Relaxed point defects in LiInTe2 (I-42d)

Each is one defect in a periodic cell, named by the atoms that it adds and removes. Nearby atoms may have rearranged, and its site needn't be the most stable one. Unless it was free, the lattice is the bulk crystal's, which may come from another functional.

One Te vacancy (In16Li16Te31), relaxed in r2SCAN+rVV10:
63
Lattice="-12.8885 0 0 -12.8885 -12.8885 0 6.4443 6.4443 12.5914" pbc="T T T"
In -16.171 -9.664 0.002
In -9.629 -3.199 0.024
In -22.553 -10.209 0.482
Te -14.498 -8.002 1.517
Te -17.818 -11.277 1.574
Te -20.917 -8.133 1.571
Te -11.294 -4.833 1.574
Te -4.94 -4.833 1.574
Te -14.498 -1.665 1.631
Te -8.028 -1.533 1.577
In -9.665 0.542 2.666
In -9.629 -6.468 3.124
In -3.282 -0.002 3.145
Li -19.254 -9.57 3.194
In -16.117 -6.389 3.151
Li -12.774 -3.163 3.181
Li -6.495 -3.18 3.165
Li -13.107 -9.481 3.274
Te -11.161 -1.282 4.392
Te -11.255 -8.121 4.708
Te -14.455 -4.754 4.699
Te -8.081 -4.785 4.733
Te -4.859 -1.656 4.744
Te -8.011 1.744 4.673
Te -1.667 1.657 4.718
Te -17.656 -8.055 4.781
Li -9.725 -3.028 6.126
In -12.844 0.005 6.215
In -12.879 -6.442 6.282
In -6.434 -6.409 6.31
Li -16.095 -3.214 6.295
In -6.499 0.018 6.282
Li -9.631 3.22 6.3
Li -3.255 3.172 6.377
Te -11.24 -4.739 7.783
Te -1.632 -1.581 7.837
Te -11.216 1.595 7.849
Te -14.52 -8.068 7.859
Te -8.076 -8.043 7.88
Te -17.66 -4.817 7.89
Te -8.077 -1.641 7.902
Te -4.796 1.517 7.956
Li -16.075 -6.442 9.44
Li -9.699 -6.394 9.362
Li -9.651 -0.008 9.444
In 0.01 3.187 9.43
In -12.944 -3.24 9.457
In -6.4 -3.228 9.524
In -6.435 3.22 9.457
Li -3.281 -0.194 9.614
Te -8.111 -4.879 11.021
Te -11.303 -1.566 10.995
Te -8.011 1.532 11.04
Te -1.637 1.563 11.006
Te 1.677 4.833 10.958
Te -4.811 4.899 11.031
Te -14.455 -4.966 11.066
Te -4.717 -1.941 11.348
Li 0.079 6.348 12.546
Li 6.226 6.259 12.465
Li -6.33 -0.059 12.559
Li -0.051 -0.042 12.575
In -9.673 3.167 12.588
